Relaxed structures from a DFT study of the reaction SiMe2(NMe2)2 → SiMe2(NMe2)* + NMe2* (dissociative adsorption) on bare α-Al2O3(0001)

They can include metastable forms and reference structures, such as a clean host or a free molecule. Learned potentials proposed many of the starting structures, and made any amorphous part.

A slab (Al56C6H18N2O84Si), relaxed in r2SCAN+rVV10 with the first 35 atoms held:
167
Lattice="12.5758 0 0 -6.2879 10.891 0 0 0 25" pbc="T T F"
Al 0.001 0 6
Al 8.085 1.556 6
Al 3.594 3.112 6
Al -0.897 4.668 6
Al 7.187 6.224 6
Al 2.696 7.78 6
Al -1.796 9.335 6
O 11.002 0.59 6.137
O 1.299 1.069 6.137
O 3.871 1.453 6.137
O 6.511 2.146 6.137
O 9.383 2.625 6.137
O -0.621 3.009 6.137
O 2.019 3.702 6.137
O 4.892 4.181 6.137
O 7.464 4.565 6.137
O -2.472 5.258 6.137
O 0.401 5.737 6.137
O 2.972 6.121 6.137
O 5.612 6.814 6.137
O -4.091 7.293 6.137
O -1.519 7.677 6.137
O 1.121 8.369 6.137
O 3.994 8.848 6.137
O 6.565 9.233 6.137
O -3.37 9.925 6.137
O -0.498 10.404 6.137
O 2.074 10.789 6.137
Al 5.391 1.038 7.002
Al 0.899 2.594 7.002
Al 8.984 4.149 7.002
Al 4.492 5.705 7.002
Al 0.001 7.261 7.002
Al -4.491 8.817 7.002
Al 3.594 10.373 7.002
Al 2.694 0.52 7.284
Al 10.785 2.07 7.281
Al 6.282 3.632 7.284
Al 1.8 5.185 7.283
Al -2.693 6.747 7.282
Al 5.389 8.301 7.287
Al 0.898 9.85 7.285
O 4.276 0.058 8.28
O 6.789 0.55 8.284
O 9.584 0.945 8.295
O -0.218 1.619 8.268
O 2.308 2.115 8.276
O 5.108 2.487 8.279
O 7.877 3.166 8.291
O 10.38 3.678 8.282
O 0.621 4.052 8.263
O 3.394 4.733 8.273
O 5.914 5.224 8.296
O 8.687 5.598 8.285
O -1.125 6.278 8.29
O 1.399 6.785 8.282
O 4.209 7.154 8.279
O 6.967 7.844 8.279
O -3.093 8.335 8.28
O -0.295 8.707 8.282
O 2.474 9.406 8.29
O 4.99 9.905 8.287
O -4.779 10.264 8.272
Al 0.007 0.009 9.171
Al 8.065 1.536 9.176
Al 3.601 3.117 9.183
Al -0.869 4.664 9.175
Al 7.186 6.248 9.191
Al 2.699 7.778 9.174
Al -1.807 9.331 9.181
Al 8.987 4.144 9.504
Al 5.374 1.028 9.586
Al 0.933 2.593 9.605
Al 4.488 5.697 9.589
Al -0.008 7.262 9.588
Al -4.503 8.829 9.586
Al 3.597 10.372 9.618
O 1.095 0.952 10.438
O -0.596 3.25 10.403
O 2.222 3.609 10.435
O 8.392 0.133 10.526
O 11.149 0.515 10.489
O 3.884 1.653 10.478
O 6.682 2.024 10.465
O 4.719 4.085 10.483
O 7.54 4.717 10.543
O -2.369 5.108 10.528
O 0.192 5.648 10.479
O 2.982 6.321 10.486
O 5.792 6.684 10.488
O 8.281 7.207 10.475
O -1.522 7.877 10.486
O 1.285 8.26 10.479
O 3.801 8.735 10.458
O 6.557 9.445 10.47
O -3.213 9.812 10.483
O -0.691 10.301 10.48
O 9.217 2.547 10.554
Al 10.92 2.141 11.388
Al 2.646 0.543 11.485
Al 6.254 3.614 11.51
Al 1.778 5.145 11.497
Al -2.71 6.755 11.511
Al 5.374 8.323 11.464
Al 0.895 9.841 11.489
Al 2.685 7.774 11.746
Al -0.025 0.043 11.766
Al 8.039 1.535 11.756
Al 3.535 3.097 11.771
Al -0.867 4.647 11.802
Al 7.173 6.245 11.802
Al -1.813 9.339 11.76
Al 8.968 4.164 12.165
O 10.523 3.52 12.548
O 6.906 0.438 12.604
O -0.404 1.567 12.598
O 2.399 2.001 12.558
O 5.082 2.694 12.635
O 7.697 3.071 12.6
O 0.631 4.191 12.589
O 3.184 4.633 12.629
O 6.048 5.117 12.627
O 8.702 5.804 12.601
O -1.302 6.181 12.628
O 1.569 6.664 12.621
O 4.204 7.38 12.637
O 6.763 7.77 12.636
O -2.93 8.235 12.634
O -0.29 8.913 12.632
O 2.287 9.295 12.619
O 5.136 9.804 12.581
O -4.806 10.482 12.634
O -2.239 10.845 12.635
Al 4.472 5.71 12.739
Al 5.33 1.033 12.756
Al -0.006 7.251 12.752
Al -4.505 8.831 12.751
O 9.425 1.077 13
Al 3.607 10.209 13.177
Al 0.905 2.592 13.267
Si 9.226 1.408 14.652
H 6.991 2.341 14.871
H 11.917 0.475 14.991
H 6.913 0.575 15.109
H 1.892 0.714 15.134
N 1.004 2.612 15.083
H -1.282 2.674 15.133
H 9.858 3.718 15.119
N 3.632 10.636 15.08
C 7.493 1.475 15.309
H 0.377 4.594 15.301
C 10.236 2.735 15.405
H 1.826 9.6 15.469
H 5.464 9.691 15.557
C 5.027 10.69 15.599
C 1.761 1.595 15.77
C 0.907 3.82 15.862
C 2.807 9.74 15.921
H 3.295 8.766 15.99
H 2.774 1.942 16.052
H 1.899 4.226 16.132
H 7.541 1.624 16.392
H 10.149 2.643 16.494
H 11.321 0.156 16.632
H 1.274 1.272 16.708
H 0.363 3.662 16.809
H 2.69 10.146 16.929

A slab (Al56C6H18N2O84Si), relaxed in r2SCAN+rVV10 with the first 35 atoms held:
167
Lattice="12.5758 0 0 -6.2879 10.891 0 0 0 25" pbc="T T F"
Al 0.001 0 6
Al 8.085 1.556 6
Al 3.594 3.112 6
Al -0.897 4.668 6
Al 7.187 6.224 6
Al 2.696 7.78 6
Al -1.796 9.335 6
O 11.002 0.59 6.137
O 1.299 1.069 6.137
O 3.871 1.453 6.137
O 6.511 2.146 6.137
O 9.383 2.625 6.137
O -0.621 3.009 6.137
O 2.019 3.702 6.137
O 4.892 4.181 6.137
O 7.464 4.565 6.137
O -2.472 5.258 6.137
O 0.401 5.737 6.137
O 2.972 6.121 6.137
O 5.612 6.814 6.137
O -4.091 7.293 6.137
O -1.519 7.677 6.137
O 1.121 8.369 6.137
O 3.994 8.848 6.137
O 6.565 9.233 6.137
O -3.37 9.925 6.137
O -0.498 10.404 6.137
O 2.074 10.788 6.137
Al 5.39 1.038 7.002
Al 0.899 2.594 7.002
Al 8.984 4.149 7.002
Al 4.492 5.705 7.002
Al 0.001 7.261 7.002
Al -4.49 8.817 7.002
Al 3.594 10.373 7.002
Al 2.7 0.52 7.281
Al 10.787 2.082 7.281
Al 6.284 3.637 7.283
Al 1.795 5.184 7.286
Al -2.697 6.74 7.288
Al 5.393 8.29 7.288
Al 0.891 9.851 7.282
O 4.285 0.055 8.279
O 6.815 0.549 8.297
O 9.582 0.928 8.289
O -0.234 1.589 8.292
O 2.299 2.107 8.278
O 5.104 2.484 8.275
O 7.867 3.186 8.275
O 10.374 3.668 8.273
O 0.609 4.043 8.262
O 3.383 4.741 8.273
O 5.886 5.238 8.276
O 8.69 5.604 8.281
O -1.113 6.29 8.271
O 1.399 6.787 8.278
O 4.196 7.182 8.298
O 6.969 7.84 8.286
O -3.091 8.332 8.287
O -0.289 8.714 8.282
O 2.481 9.401 8.296
O 4.997 9.914 8.3
O -4.759 10.255 8.266
Al 8.081 1.602 9.152
Al 3.595 3.12 9.177
Al -0.899 4.672 9.161
Al 7.178 6.216 9.188
Al 2.668 7.765 9.202
Al -1.802 9.326 9.185
Al -6.221 10.861 9.17
Al 3.589 10.374 9.497
Al 5.378 1.022 9.581
Al 0.911 2.594 9.612
Al 8.985 4.165 9.62
Al 4.487 5.715 9.596
Al -0.013 7.257 9.591
Al -4.489 8.792 9.601
O 1.06 0.939 10.446
O 6.691 2.02 10.44
O -0.621 3.235 10.397
O 2.216 3.605 10.427
O 3.883 1.645 10.471
O 9.196 2.491 10.475
O 4.707 4.091 10.473
O 7.451 4.776 10.461
O -2.286 5.159 10.452
O 0.214 5.651 10.469
O 2.98 6.353 10.488
O 5.779 6.707 10.493
O 8.297 7.182 10.499
O -1.518 7.875 10.492
O 1.283 8.253 10.481
O 3.803 8.839 10.543
O 6.568 9.444 10.47
O -3.21 9.804 10.484
O -0.685 10.298 10.485
O 8.469 0.07 10.621
O 11.002 0.458 10.643
Al 10.867 2.175 11.414
Al 2.654 0.532 11.487
Al 6.27 3.647 11.468
Al 1.769 5.15 11.487
Al -2.708 6.694 11.504
Al 5.416 8.298 11.526
Al 0.865 9.82 11.532
Al 8.018 1.596 11.722
Al -0.889 4.658 11.747
Al 0 0.04 11.831
Al 3.536 3.099 11.758
Al 7.202 6.191 11.784
Al 2.672 7.765 11.814
Al -1.825 9.314 11.764
Al 3.585 10.363 12.087
O 2.399 1.998 12.543
O 10.519 3.552 12.531
O 6.906 0.468 12.576
O -0.389 1.598 12.585
O 5.087 2.7 12.609
O 7.669 3.095 12.57
O 0.613 4.204 12.556
O 3.178 4.632 12.619
O 6.055 5.107 12.642
O 8.707 5.735 12.65
O -1.31 6.163 12.645
O 1.554 6.655 12.647
O 4.213 7.353 12.63
O 6.797 7.726 12.648
O -2.928 8.195 12.639
O 2.295 9.324 12.609
O 5.137 9.798 12.608
O -2.235 10.833 12.63
Al 5.323 1.037 12.728
O -0.305 8.9 12.652
O -4.779 10.461 12.65
Al 4.477 5.693 12.764
Al -0.021 7.239 12.784
Al -4.492 8.806 12.79
O 9.482 1.114 12.873
Al 8.983 4.093 13.087
Al 0.913 2.623 13.247
Si 9.376 1.43 14.541
N 9.149 3.261 14.86
H 1.59 10.441 14.872
H 7.034 3.303 15.038
H 4.831 10.723 15.006
H 6.953 1.029 15.119
N 1.041 2.74 15.058
H -1.333 3.594 15.057
H 0.809 4.816 15.125
H 1.583 0.722 15.237
H -0.807 1.467 15.204
C 7.919 0.558 15.29
C 10.896 0.836 15.38
C 7.909 3.582 15.622
C 10.32 3.847 15.575
H -2.364 4.935 15.605
C 1.197 4 15.739
C 1.663 1.663 15.791
H 7.878 4.66 15.796
H 2.739 1.845 15.97
H 2.256 4.233 15.957
H 8.076 0.488 16.37
H 10.718 0.77 16.457
H 7.89 3.076 16.59
H 10.377 3.471 16.6
H 0.669 4.017 16.71
H 1.199 1.509 16.78
